Relaxed structures from a DFT study of these cases:
- MoCl5 adsorbed on a full inhibitor layer of bis(dimethylamino)dimethylsilane (bound by SiMe2(NMe2)2 + H* → SiC4H12N* + C2H7N; 2.0 per nm²) on amorphous TiO2 with 4.1 OH per nm²
- the reaction MoCl5 → MoCl4* + Cl* at a full inhibitor layer of bis(dimethylamino)dimethylsilane (bound by SiMe2(NMe2)2 + H* → SiC4H12N* + C2H7N; 2.0 per nm²) on amorphous TiO2 with 4.1 OH per nm²
- the reaction O-H* + MoCl5 → O-MoCl4* + HCl at a full inhibitor layer of bis(dimethylamino)dimethylsilane (bound by SiMe2(NMe2)2 + H* → SiC4H12N* + C2H7N; 2.0 per nm²) on amorphous TiO2 with 4.1 OH per nm²
- the reaction O-[C4H12NSi]* + MoCl5 → O-MoCl4* + [C4H12NSi]Cl* at a full inhibitor layer of bis(dimethylamino)dimethylsilane (bound by SiMe2(NMe2)2 + H* → SiC4H12N* + C2H7N; 2.0 per nm²) on amorphous TiO2 with 4.1 OH per nm²
- MoCl5 adsorbed on a full inhibitor layer of bis(dimethylamino)dimethylsilane (bound by SiMe2(NMe2)2 + H* → SiC4H12N* + C2H7N; 2.0 per nm²), less one molecule per cell, on amorphous TiO2 with 4.1 OH per nm²
- the reaction MoCl5 → MoCl4* + Cl* at a full inhibitor layer of bis(dimethylamino)dimethylsilane (bound by SiMe2(NMe2)2 + H* → SiC4H12N* + C2H7N; 2.0 per nm²), less one molecule per cell, on amorphous TiO2 with 4.1 OH per nm²
- the reaction O-H* + MoCl5 → O-MoCl4* + HCl at a full inhibitor layer of bis(dimethylamino)dimethylsilane (bound by SiMe2(NMe2)2 + H* → SiC4H12N* + C2H7N; 2.0 per nm²), less one molecule per cell, on amorphous TiO2 with 4.1 OH per nm²
- the reaction O-[C4H12NSi]* + MoCl5 → O-MoCl4* + [C4H12NSi]Cl* at a full inhibitor layer of bis(dimethylamino)dimethylsilane (bound by SiMe2(NMe2)2 + H* → SiC4H12N* + C2H7N; 2.0 per nm²), less one molecule per cell, on amorphous TiO2 with 4.1 OH per nm²

They can include metastable forms and reference structures, such as a clean host or a free molecule. Learned potentials proposed many of the starting structures, and made any amorphous part.

A slab (C12Cl5H39MoN3O75Si3Ti36, net moment 1 μB), relaxed in r2SCAN+rVV10 with the first 47 atoms held:
174
Lattice="13 0 0 -6.5 11.2583 0 0 0 30" pbc="T T F"
O 7.145 3.862 6
O -3.152 5.491 6.403
O 4.19 3.112 6.476
O 3.922 0.177 6.751
Ti 8.773 4.061 6.781
O -2.293 8.465 6.923
O 9.6 2.466 7.042
Ti 5.65 3.967 7.07
Ti -2.344 6.75 7.475
Ti 3.905 1.723 7.724
O 5.365 5.664 7.66
Ti -2.189 10.043 7.885
O -0.652 6.258 7.987
Ti 9.406 1.253 8.396
O 8.118 4.448 8.43
O 4.618 8.38 8.356
O 4.009 11.092 8.418
O 5.609 2.754 8.466
O 7.615 0.843 8.588
O 2.293 1.978 8.579
O -0.467 9.516 8.633
O -3.709 9.711 8.83
Ti 5.281 6.845 9.042
O 4.681 0.531 9.054
O -3.212 6.684 9.059
O 7.301 7.459 9.077
O 1.489 4.777 9.332
O 6.505 10.214 9.357
Ti 4.756 9.804 9.48
Ti 6.247 1.338 9.596
Ti 8.244 5.801 9.605
Ti 0.101 5.889 9.558
Ti -5.105 9.102 9.731
O 9.809 2.031 9.945
O 3.756 6.204 9.909
Ti 1.299 1.832 10.098
Ti 0.307 9.35 10.187
O 2.165 9.78 10.227
O -0.526 1.768 10.281
O 6.402 5.481 10.282
O 0.693 7.411 10.531
Ti 2.87 4.807 10.566
O -1.097 5.112 10.661
O 4.293 3.589 10.766
O 5.373 8.192 10.752
O -0.17 11.157 10.923
O 1.778 0.325 10.963
O 6.789 2.579 11.065
Ti 10.987 1.421 11.197
O 8.902 5.034 11.154
O 1.805 3.085 11.335
O -1.358 8.976 11.323
O 4.395 10.726 11.262
Ti 5.807 4.255 11.439
O -4.415 8.729 11.417
Ti -2.452 4.943 11.832
Ti 2.674 10.139 11.952
O 1.951 5.51 12.109
O 8.776 0.718 12.15
O 10.691 3.05 12.155
Ti 1.503 7.305 12.312
Ti -2.867 8.573 12.296
O 4.684 5.596 12.37
Ti 5.07 7.512 12.364
O 3.127 8.118 12.362
O 0.953 9.339 12.434
O -2.451 6.767 12.501
Ti 2.171 0.099 12.723
Ti 7.456 1.844 12.675
Ti -0.73 10.378 12.684
O -2.697 10.563 12.756
O 6.811 6.986 12.965
O 11.927 1.195 13.101
Ti 1.85 3.425 13.202
O 6.318 3.879 13.303
O 6.25 0.76 13.457
O 5.469 8.966 13.5
O 2.149 1.666 13.572
O -5.581 10.343 13.557
O -2.204 4.759 13.788
Ti -1.48 2.996 13.891
O 0.484 6.888 13.883
O 0.244 3.67 13.965
H 0.215 5.958 13.962
O -3.772 8.219 14.02
Ti 7.319 8.358 13.984
O 3.538 10.517 13.98
Ti 5.472 10.825 13.958
O 8.384 2.598 14.127
O -1.024 9.254 14.128
Ti 4.75 4.958 14.195
O 3.21 4.037 14.251
Ti -2.964 6.448 14.386
O 4.341 6.682 14.687
H 7.117 0.377 14.928
Ti 7.462 4.164 14.997
O 8.501 5.622 14.978
O 1.49 8.842 15.35
O 10.75 2.431 15.403
Ti -0.291 8.212 15.445
H -2.783 10.637 15.438
O 7.884 0.339 15.532
O -1.765 6.953 15.533
Ti 2.746 10.058 15.576
O 5.958 11.159 15.643
H 2.982 0.971 15.736
O 5.86 4.688 15.654
O 6.782 8.02 15.677
Ti 9.031 1.888 15.852
H 1.181 2.41 16.133
Ti 5.07 7.573 16.123
C 3.233 0.014 16.19
H 2.161 5.831 16.23
H -0.048 4.806 16.406
O 4.074 9.043 16.357
O 8.079 3.23 16.502
H -3.548 8.718 16.699
N -4.446 10.614 16.722
O 9.775 0.301 16.829
Si 0.526 0.139 16.913
H 3.976 0.183 16.983
C 0.772 1.97 17.044
O -0.66 9.027 17.049
H 10.706 0.299 17.08
C 1.928 6.411 17.129
H 2.49 7.339 17.098
H -0.193 2.444 17.24
N 0.49 6.688 17.188
C -0.23 5.41 17.3
H -1.302 5.563 17.392
C -4.12 9.363 17.375
O 5.066 6.74 17.72
H -5.019 8.832 17.679
H 7.742 5.074 17.828
H 1.445 2.212 17.871
H 8.747 6.527 17.911
H 2.258 5.833 18.002
H 5.882 3.786 18.223
H 0.126 4.842 18.168
Si -0.06 8.039 18.223
H -3.486 9.541 18.258
H 5.806 9.707 18.305
C 6.204 10.715 18.437
C 8.211 5.778 18.51
H 2.125 9.235 18.498
Cl 7.25 1.12 18.737
H 4.222 4.03 18.747
H 11.879 0.1 18.759
H -2.284 7.167 18.85
Cl 10.16 2.649 18.897
C 5.265 4.228 19.008
H 8.958 5.224 19.101
Si 5.531 6.056 19.134
C 1.355 8.804 19.143
H -6.081 10.699 19.265
N 7.234 6.397 19.368
C -1.397 7.5 19.388
H 1.84 8.067 19.787
H 0.977 9.602 19.787
H 5.483 3.72 19.95
H -4.614 8.067 19.905
H -1.066 6.683 20.034
H -1.682 8.338 20.029
Mo 8.614 1.667 20.431
H 3.532 6.524 20.447
C 7.796 7.264 20.369
C 4.579 6.827 20.528
H 4.606 7.918 20.498
Cl 10.153 0.138 21.016
H 8.485 6.703 21.018
H 7.02 7.713 20.984
Cl 8.404 3.679 21.421
H 4.936 6.495 21.505
Cl 7.085 0.734 21.922

A slab (C12Cl5H39MoN3O75Si3Ti36, net moment 1.2 μB), relaxed in r2SCAN+rVV10 with the first 47 atoms held:
174
Lattice="13 0 0 -6.5 11.2583 0 0 0 30" pbc="T T F"
O 7.145 3.862 6
O -3.152 5.491 6.403
O 4.19 3.112 6.476
O 3.922 0.177 6.751
Ti 8.773 4.061 6.781
O -2.293 8.465 6.923
O 9.6 2.466 7.042
Ti 5.65 3.967 7.07
Ti -2.344 6.75 7.475
Ti 3.905 1.723 7.724
O 5.365 5.664 7.66
Ti -2.189 10.043 7.885
O -0.652 6.258 7.987
Ti 9.406 1.253 8.396
O 8.118 4.448 8.43
O 4.618 8.38 8.356
O 4.009 11.092 8.418
O 5.609 2.754 8.466
O 7.615 0.843 8.588
O 2.293 1.978 8.579
O -0.467 9.516 8.633
O -3.709 9.711 8.83
Ti 5.281 6.845 9.042
O 4.681 0.531 9.054
O -3.212 6.684 9.059
O 7.301 7.459 9.077
O 1.489 4.777 9.332
O 6.505 10.214 9.357
Ti 4.756 9.804 9.48
Ti 6.247 1.338 9.596
Ti 8.244 5.801 9.605
Ti 0.101 5.889 9.558
Ti -5.105 9.102 9.731
O 9.809 2.031 9.945
O 3.756 6.204 9.909
Ti 1.299 1.832 10.098
Ti 0.307 9.35 10.187
O 2.165 9.78 10.227
O -0.526 1.768 10.281
O 6.402 5.481 10.282
O 0.693 7.411 10.531
Ti 2.87 4.807 10.566
O -1.097 5.112 10.661
O 4.293 3.589 10.766
O 5.373 8.192 10.752
O -0.17 11.157 10.923
O 1.778 0.325 10.963
O 6.785 2.578 11.069
Ti 10.988 1.419 11.196
O 8.898 5.031 11.154
O 1.804 3.086 11.335
O -1.362 8.975 11.315
O 4.393 10.724 11.263
Ti 5.806 4.258 11.442
O -4.414 8.736 11.419
Ti -2.455 4.943 11.83
Ti 2.675 10.132 11.951
O 1.952 5.51 12.108
O 8.774 0.713 12.152
O 10.692 3.048 12.151
Ti 1.503 7.304 12.311
Ti -2.865 8.574 12.298
O 4.684 5.601 12.371
Ti 5.074 7.516 12.367
O 3.127 8.122 12.363
O 0.95 9.336 12.431
O -2.457 6.767 12.499
Ti 2.169 0.099 12.724
Ti 7.45 1.83 12.672
Ti -0.733 10.376 12.68
O -2.698 10.568 12.751
O 6.809 6.993 12.973
O 11.93 1.193 13.101
Ti 1.853 3.428 13.201
O 6.315 3.887 13.309
O 6.247 0.749 13.463
O 5.467 8.974 13.502
O 2.15 1.669 13.57
O -5.581 10.348 13.571
O -2.21 4.758 13.783
Ti -1.475 2.999 13.883
O 0.486 6.88 13.879
O 0.247 3.68 13.962
H 0.221 5.948 13.956
O -3.778 8.215 14.023
Ti 7.315 8.365 13.998
O 3.532 10.524 13.996
Ti 5.469 10.829 13.966
O 8.372 2.591 14.125
O -1.042 9.228 14.102
O 3.213 4.04 14.249
Ti 4.751 4.962 14.196
Ti -2.972 6.445 14.383
O 4.342 6.685 14.692
H 7.09 0.361 14.98
Ti 7.456 4.162 15.008
O 8.498 5.615 14.989
O 1.481 8.845 15.338
O 10.752 2.433 15.389
Ti -0.298 8.205 15.43
H -2.836 10.484 15.405
O -1.766 6.941 15.525
O 7.867 0.332 15.569
Ti 2.738 10.057 15.587
H 2.991 0.85 15.673
O 5.859 4.69 15.66
O 6.773 8.023 15.687
O 5.948 11.162 15.658
Ti 9.026 1.882 15.827
H 1.332 2.333 16.093
Ti 5.063 7.567 16.136
C -3.276 11.158 16.15
H 2.127 5.801 16.221
H -0.089 4.814 16.438
O 4.059 9.034 16.371
O 8.085 3.214 16.509
N -4.461 10.559 16.74
O 9.81 0.324 16.811
H -3.636 8.625 16.769
Si 0.541 0.128 16.917
H 3.995 0.07 16.914
H 10.769 0.314 16.928
C 0.85 1.954 16.995
O -0.676 9.032 17.023
H -0.099 2.481 17.108
C 1.916 6.398 17.114
H 2.491 7.316 17.061
N 0.483 6.699 17.188
C -0.254 5.434 17.324
H -1.322 5.607 17.42
C -4.148 9.328 17.437
O 5.062 6.719 17.725
H -5.052 8.848 17.805
H 1.484 2.202 17.85
H 8.415 6.517 17.853
H 2.247 5.827 17.992
H 5.877 3.688 18.122
H 7.836 4.861 18.082
H 0.097 4.873 18.2
Si -0.054 8.068 18.207
H -3.469 9.523 18.28
H 5.817 9.73 18.339
H 4.166 3.934 18.445
H 2.205 9.127 18.424
C 6.189 10.751 18.448
Cl 10.536 2.916 18.606
C 8.147 5.763 18.608
H 11.834 0.118 18.719
C 5.171 4.102 18.843
H -2.286 7.243 18.849
Si 5.427 5.916 19.108
C 1.368 8.874 19.08
H 9.05 5.532 19.183
Cl 7.711 1.437 19.258
H -6.12 10.78 19.295
C -1.386 7.545 19.387
N 7.107 6.238 19.492
H 1.029 9.804 19.543
H 5.273 3.547 19.777
H 1.756 8.229 19.873
H -1.071 6.713 20.022
H 8.027 8.065 19.997
H -1.65 8.382 20.039
H 3.339 6.288 20.316
Mo 9.456 2.356 20.516
C 4.376 6.589 20.483
C 7.566 7.189 20.474
H 4.396 7.68 20.525
H 8.335 6.732 21.112
H 6.747 7.53 21.103
Cl 9.877 0.322 21.367
Cl 8.051 3.814 21.471
H 4.675 6.197 21.458
Cl -1.747 3.264 21.703

A slab (C12Cl5H39MoN3O75Si3Ti36, net moment 1 μB), relaxed in r2SCAN+rVV10 with the first 47 atoms held:
174
Lattice="13 0 0 -6.5 11.2583 0 0 0 30" pbc="T T F"
O 7.145 3.862 6
O -3.152 5.491 6.403
O 4.19 3.112 6.476
O 3.922 0.177 6.751
Ti 8.773 4.061 6.781
O -2.293 8.465 6.923
O 9.6 2.466 7.042
Ti 5.65 3.967 7.07
Ti -2.344 6.75 7.475
Ti 3.905 1.723 7.724
O 5.365 5.664 7.66
Ti -2.189 10.043 7.885
O -0.652 6.258 7.987
Ti 9.406 1.253 8.396
O 8.118 4.448 8.43
O 4.618 8.38 8.356
O 4.009 11.092 8.418
O 5.609 2.754 8.466
O 7.615 0.843 8.588
O 2.293 1.978 8.579
O -0.467 9.516 8.633
O -3.709 9.711 8.83
Ti 5.281 6.845 9.042
O 4.681 0.531 9.054
O -3.212 6.684 9.059
O 7.301 7.459 9.077
O 1.489 4.777 9.332
O 6.505 10.214 9.357
Ti 4.756 9.804 9.48
Ti 6.247 1.338 9.596
Ti 8.244 5.801 9.605
Ti 0.101 5.889 9.558
Ti -5.105 9.102 9.731
O 9.809 2.031 9.945
O 3.756 6.204 9.909
Ti 1.299 1.832 10.098
Ti 0.307 9.35 10.187
O 2.165 9.78 10.227
O -0.526 1.768 10.281
O 6.402 5.481 10.282
O 0.693 7.411 10.531
Ti 2.87 4.807 10.566
O -1.097 5.112 10.661
O 4.293 3.589 10.766
O 5.373 8.192 10.752
O -0.17 11.157 10.923
O 1.778 0.325 10.963
O 6.789 2.579 11.066
Ti 10.987 1.421 11.198
O 8.902 5.035 11.154
O 1.805 3.084 11.337
O -1.357 8.974 11.323
O 4.395 10.725 11.262
Ti 5.808 4.255 11.439
O -4.414 8.729 11.417
Ti -2.452 4.943 11.833
Ti 2.674 10.138 11.952
O 1.95 5.511 12.108
O 8.777 0.718 12.15
O 10.69 3.049 12.155
Ti 1.503 7.304 12.312
Ti -2.866 8.572 12.296
O 4.683 5.596 12.37
Ti 5.07 7.512 12.364
O 3.127 8.118 12.36
O 0.953 9.34 12.435
O -2.449 6.767 12.501
Ti 2.17 0.096 12.723
Ti 7.457 1.842 12.676
Ti -0.73 10.378 12.684
O -2.697 10.562 12.757
O 6.811 6.985 12.966
O 11.926 1.194 13.101
Ti 1.849 3.42 13.204
O 6.317 3.878 13.303
O 6.25 0.758 13.457
O 5.468 8.963 13.503
O 2.146 1.662 13.576
O -5.582 10.34 13.554
O -2.203 4.759 13.788
Ti -1.482 2.995 13.892
O 0.484 6.888 13.883
O 0.244 3.668 13.967
H 0.216 5.958 13.962
O -3.772 8.217 14.02
Ti 7.318 8.355 13.986
O 3.537 10.516 13.979
Ti 5.472 10.824 13.957
O 8.383 2.595 14.129
O -1.025 9.251 14.126
Ti 4.747 4.958 14.194
O 3.209 4.035 14.25
Ti -2.963 6.448 14.386
O 4.337 6.681 14.688
H 7.116 0.377 14.931
Ti 7.46 4.164 14.994
O 8.502 5.62 14.976
O 10.747 2.43 15.403
Ti -0.291 8.212 15.445
O 1.489 8.842 15.351
H -2.771 10.659 15.444
O 7.884 0.339 15.534
O -1.765 6.952 15.534
Ti 2.747 10.058 15.575
O 5.959 11.159 15.642
H 2.985 0.988 15.748
O 5.86 4.692 15.653
O 6.781 8.016 15.679
Ti 9.028 1.889 15.857
H 1.178 2.415 16.139
Ti 5.068 7.571 16.123
C 3.238 0.03 16.197
H 2.162 5.839 16.235
H -0.047 4.81 16.416
O 4.075 9.041 16.356
O 8.072 3.231 16.501
H -3.535 8.73 16.694
N -4.442 10.621 16.719
O 9.777 0.298 16.827
Si 0.528 0.14 16.912
H 3.975 0.197 16.996
C 0.766 1.972 17.047
O -0.662 9.031 17.046
H 10.708 0.298 17.075
C 1.929 6.415 17.136
H 2.492 7.343 17.109
H -0.202 2.442 17.238
N 0.49 6.693 17.194
C -0.231 5.416 17.308
H -1.303 5.57 17.397
C -4.113 9.369 17.369
H 7.716 5.159 17.744
O 5.066 6.741 17.724
H -5.012 8.834 17.665
H 1.434 2.215 17.878
H 8.772 6.567 17.922
H 2.256 5.833 18.007
H 5.904 3.788 18.234
H 0.121 4.849 18.178
Si -0.057 8.05 18.223
H -3.485 9.547 18.257
H 5.811 9.7 18.297
C 6.207 10.709 18.433
C 8.205 5.804 18.469
H 2.122 9.26 18.487
Cl 7.255 1.107 18.736
H 4.238 4.023 18.746
H 11.88 0.091 18.756
Cl 10.148 2.661 18.875
H -2.271 7.161 18.865
C 5.28 4.228 19.013
H 8.927 5.188 19.031
Si 5.535 6.058 19.136
C 1.361 8.819 19.135
H -6.079 10.692 19.262
N 7.242 6.405 19.355
C -1.388 7.517 19.397
H 1.857 8.082 19.772
H 0.982 9.611 19.786
H -4.608 8.066 19.918
H 5.495 3.723 19.958
H -1.685 8.364 20.022
H -1.044 6.719 20.059
Mo 8.616 1.681 20.427
C 7.818 7.244 20.37
H 3.545 6.533 20.457
C 4.594 6.828 20.536
H 4.63 7.919 20.513
Cl 10.166 0.168 21.023
H 8.526 6.669 20.985
H 7.052 7.667 21.016
Cl 8.399 3.7 21.402
H 4.952 6.488 21.511
Cl 7.088 0.753 21.922

A slab (C12Cl5H39MoN3O75Si3Ti36, net moment 1 μB), relaxed in r2SCAN+rVV10 with the first 47 atoms held:
174
Lattice="13 0 0 -6.5 11.2583 0 0 0 30" pbc="T T F"
O 7.145 3.862 6
O -3.152 5.491 6.403
O 4.19 3.112 6.476
O 3.922 0.177 6.751
Ti 8.773 4.061 6.781
O -2.293 8.465 6.923
O 9.6 2.466 7.042
Ti 5.65 3.967 7.07
Ti -2.344 6.75 7.475
Ti 3.905 1.723 7.724
O 5.365 5.664 7.66
Ti -2.189 10.043 7.885
O -0.652 6.258 7.987
Ti 9.406 1.253 8.396
O 8.118 4.448 8.43
O 4.618 8.38 8.356
O 4.009 11.092 8.418
O 5.609 2.754 8.466
O 7.615 0.843 8.588
O 2.293 1.978 8.579
O -0.467 9.516 8.633
O -3.709 9.711 8.83
Ti 5.281 6.845 9.042
O 4.681 0.531 9.054
O -3.212 6.684 9.059
O 7.301 7.459 9.077
O 1.489 4.777 9.332
O 6.505 10.214 9.357
Ti 4.756 9.804 9.48
Ti 6.247 1.338 9.596
Ti 8.244 5.801 9.605
Ti 0.101 5.889 9.558
Ti -5.105 9.102 9.731
O 9.809 2.031 9.945
O 3.756 6.204 9.909
Ti 1.299 1.832 10.098
Ti 0.307 9.35 10.187
O 2.165 9.78 10.227
O -0.526 1.768 10.281
O 6.402 5.481 10.282
O 0.693 7.411 10.531
Ti 2.87 4.807 10.566
O -1.097 5.112 10.661
O 4.293 3.589 10.766
O 5.373 8.192 10.752
O -0.17 11.157 10.923
O 1.778 0.325 10.963
O 6.783 2.566 11.117
Ti 10.982 1.419 11.201
O 8.887 5.037 11.159
O 1.814 3.09 11.323
O -1.342 8.978 11.328
O 4.403 10.723 11.262
Ti 5.802 4.249 11.436
O -4.426 8.765 11.427
Ti -2.459 4.954 11.821
Ti 2.693 10.108 11.958
O 10.684 3.064 12.141
O 1.928 5.507 12.1
O 8.838 0.736 12.16
O 4.625 5.587 12.299
Ti 1.496 7.3 12.305
O 3.119 8.122 12.307
Ti -2.861 8.601 12.28
Ti 5.065 7.51 12.361
O 0.96 9.334 12.437
O -2.446 6.786 12.47
Ti 2.164 0.077 12.73
Ti 7.514 1.811 12.69
Ti -0.701 10.371 12.729
O -2.675 10.579 12.759
O 6.792 6.952 12.96
O 11.86 1.211 13.133
Ti 1.82 3.412 13.186
O 6.198 3.921 13.363
O 5.501 8.962 13.447
O 2.127 1.663 13.545
O 6.41 0.684 13.553
O -5.592 10.364 13.599
O -2.219 4.774 13.769
Ti -1.507 3.005 13.878
O 0.2 3.664 13.923
H 0.208 5.934 13.941
O 0.469 6.867 13.869
O -3.767 8.234 13.996
Ti 7.309 8.344 13.976
O 3.522 10.438 13.964
Ti 5.419 10.802 13.956
O 8.358 2.721 14.123
Ti 4.625 5.026 14.108
O -1.01 9.237 14.146
O 3.131 4.043 14.272
Ti -2.953 6.483 14.339
O 4.187 6.737 14.507
O 8.506 5.668 14.916
Ti 7.334 4.349 14.951
H 7.484 0.336 15.179
O 1.517 8.805 15.28
H -2.974 10.651 15.406
O 10.728 2.536 15.467
O -1.76 6.945 15.509
Ti -0.283 8.155 15.454
O 5.808 5.142 15.598
O 6.798 7.913 15.641
Ti 2.845 9.844 15.615
O 8.299 0.406 15.719
H 2.734 0.951 15.722
O 5.769 11.106 15.664
Ti 8.995 2.178 15.847
H 0.436 4.678 16.133
Ti 5.143 7.254 16.069
C 3.025 0.003 16.169
H 0.924 2.32 16.209
O 4.197 8.813 16.157
H 2.345 6.147 16.325
O 7.88 3.418 16.464
H -3.666 8.682 16.716
N -4.62 10.56 16.722
H -1.124 5.126 16.841
Si 0.348 0.027 16.964
H 3.772 0.207 16.951
C -0.048 5.162 16.984
C 0.542 1.864 17.125
N 0.43 6.545 17.098
O -0.621 8.883 17.096
H -0.425 2.319 17.346
C 1.889 6.511 17.251
C -4.206 9.347 17.4
H 2.291 7.496 17.471
O 4.896 6.683 17.746
H -2.724 6.697 17.807
H -5.062 8.802 17.791
O 9.47 1.713 17.873
H 1.234 2.109 17.936
H 0.209 4.59 17.881
H 2.177 5.834 18.063
H 8.038 6.556 18.095
Cl 2.562 10.038 18.138
H 5.514 3.688 18.157
H 7.461 4.885 18.201
Si -0.467 7.647 18.19
H -3.524 9.582 18.231
H 5.717 9.502 18.303
H 3.796 3.966 18.42
C 6.045 10.532 18.453
Cl 6.388 0.578 18.75
C -2.09 6.91 18.664
H 5.166 11.112 18.736
C 7.773 5.746 18.791
C 4.788 4.101 18.861
Mo 8.584 0.959 19.132
Si 5.119 5.9 19.195
H -1.928 5.981 19.217
H 8.682 5.461 19.33
H -2.63 7.592 19.326
H 6.739 10.558 19.298
N 6.732 6.139 19.719
H 1.51 8.172 19.664
H 4.841 3.51 19.777
C 0.433 8.065 19.756
H 7.491 8.095 20.067
H 0.038 9.001 20.159
Cl -1.419 3.398 20.288
H 2.927 6.312 20.252
Cl 8.04 2.833 20.384
C 3.953 6.629 20.447
H 3.971 7.722 20.425
H 10.303 3.322 20.498
H 0.223 7.28 20.489
C 7.156 7.198 20.611
Cl 9.685 0.119 20.936
H 7.996 6.857 21.228
H 6.347 7.493 21.278
H 4.207 6.303 21.458

A slab (C12Cl4H38MoN3O75Si3Ti36, net moment 1 μB), relaxed in r2SCAN+rVV10 with the first 47 atoms held:
172
Lattice="13 0 0 -6.5 11.2583 0 0 0 30" pbc="T T F"
O 7.145 3.862 6
O -3.152 5.491 6.403
O 4.19 3.112 6.476
O 3.922 0.177 6.751
Ti 8.773 4.061 6.781
O -2.293 8.465 6.923
O 9.6 2.466 7.042
Ti 5.65 3.967 7.07
Ti -2.344 6.75 7.475
Ti 3.905 1.723 7.724
O 5.365 5.664 7.66
Ti -2.189 10.043 7.885
O -0.652 6.258 7.987
Ti 9.406 1.253 8.396
O 8.118 4.448 8.43
O 4.618 8.38 8.356
O 4.009 11.092 8.418
O 5.609 2.754 8.466
O 7.615 0.843 8.588
O 2.293 1.978 8.579
O -0.467 9.516 8.633
O -3.709 9.711 8.83
Ti 5.281 6.845 9.042
O 4.681 0.531 9.054
O -3.212 6.684 9.059
O 7.301 7.459 9.077
O 1.489 4.777 9.332
O 6.505 10.214 9.357
Ti 4.756 9.804 9.48
Ti 6.247 1.338 9.596
Ti 8.244 5.801 9.605
Ti 0.101 5.889 9.558
Ti -5.105 9.102 9.731
O 9.809 2.031 9.945
O 3.756 6.204 9.909
Ti 1.299 1.832 10.098
Ti 0.307 9.35 10.187
O 2.165 9.78 10.227
O -0.526 1.768 10.281
O 6.402 5.481 10.282
O 0.693 7.411 10.531
Ti 2.87 4.807 10.566
O -1.097 5.112 10.661
O 4.293 3.589 10.766
O 5.373 8.192 10.752
O -0.17 11.157 10.923
O 1.778 0.325 10.963
O 6.784 2.564 11.116
Ti 10.983 1.419 11.202
O 8.886 5.037 11.159
O 1.813 3.09 11.324
O -1.339 8.977 11.328
O 4.403 10.723 11.262
Ti 5.803 4.247 11.435
O -4.423 8.765 11.427
Ti -2.459 4.954 11.82
Ti 2.692 10.112 11.958
O 10.684 3.064 12.14
O 1.928 5.508 12.1
O 8.84 0.737 12.161
O 4.625 5.587 12.295
Ti 1.499 7.301 12.303
O 3.12 8.125 12.305
Ti -2.858 8.603 12.28
Ti 5.066 7.51 12.361
O 0.96 9.336 12.438
O -2.443 6.786 12.468
Ti 2.166 0.078 12.729
Ti 7.518 1.817 12.695
Ti -0.698 10.375 12.726
O -2.671 10.581 12.758
O 6.794 6.953 12.959
O 11.861 1.21 13.134
Ti 1.819 3.411 13.188
O 6.196 3.919 13.359
O 5.504 8.965 13.445
O 2.13 1.664 13.546
O 6.413 0.686 13.553
O -5.587 10.364 13.597
O -2.218 4.775 13.767
Ti -1.508 3.004 13.879
O 0.2 3.662 13.926
H 0.214 5.941 13.946
O 0.477 6.873 13.873
O -3.761 8.236 13.996
Ti 7.314 8.346 13.972
O 3.524 10.443 13.97
Ti 5.419 10.801 13.959
O 8.361 2.73 14.121
Ti 4.622 5.028 14.105
O -1.012 9.236 14.144
O 3.127 4.047 14.273
Ti -2.948 6.484 14.338
O 4.188 6.741 14.498
Ti 7.336 4.354 14.942
O 8.512 5.671 14.915
H 7.487 0.349 15.179
O 1.512 8.821 15.293
H -2.956 10.644 15.396
O 10.728 2.54 15.469
O -1.751 6.936 15.508
Ti -0.283 8.16 15.451
O 5.809 5.15 15.588
O 6.804 7.917 15.637
Ti 2.849 9.852 15.626
O 8.303 0.419 15.717
H 2.75 0.942 15.714
O 5.782 11.101 15.665
Ti 8.995 2.187 15.861
H 0.497 4.682 16.134
Ti 5.148 7.254 16.061
H 0.949 2.304 16.222
O 4.199 8.811 16.15
C -3.456 11.253 16.161
H 2.372 6.184 16.322
O 7.867 3.426 16.457
H -3.642 8.67 16.703
N -4.599 10.547 16.714
H -1.081 5.115 16.809
H 3.792 0.199 16.941
Si 0.367 0.008 16.961
C -0.008 5.162 16.975
C 0.558 1.846 17.133
N 0.453 6.549 17.098
O -0.64 8.872 17.098
H -0.414 2.3 17.337
C 1.912 6.531 17.253
C -4.181 9.334 17.39
H 2.301 7.518 17.484
O 4.903 6.687 17.738
H -2.691 6.624 17.817
H -5.034 8.787 17.784
O 9.463 1.77 17.879
H 0.24 4.589 17.877
H 1.24 2.091 17.951
H 2.208 5.849 18.056
H 8.055 6.553 18.103
Cl 2.61 10.08 18.141
H 5.511 3.686 18.156
H 7.452 4.891 18.187
Si -0.457 7.64 18.188
H -3.495 9.569 18.218
H 5.761 9.466 18.293
H 3.792 3.981 18.397
C 6.076 10.499 18.45
Cl 6.399 0.549 18.72
C -2.062 6.862 18.672
H 5.188 11.061 18.741
C 7.774 5.739 18.789
C 4.78 4.106 18.85
Mo 8.578 1.012 19.142
H -1.881 5.942 19.235
Si 5.12 5.904 19.189
H 8.673 5.431 19.331
H -2.622 7.534 19.327
H 6.775 10.525 19.29
H 1.511 8.231 19.642
N 6.733 6.138 19.714
C 0.44 8.087 19.747
H 4.818 3.514 19.767
H 7.509 8.083 20.082
H 0.018 9.013 20.147
H 2.928 6.334 20.238
Cl 7.958 2.829 20.386
C 3.956 6.64 20.438
H 3.985 7.733 20.417
H 0.265 7.302 20.487
C 7.161 7.185 20.616
Cl 9.728 0.199 20.932
H 7.994 6.831 21.236
H 6.352 7.484 21.281
H 4.204 6.31 21.449
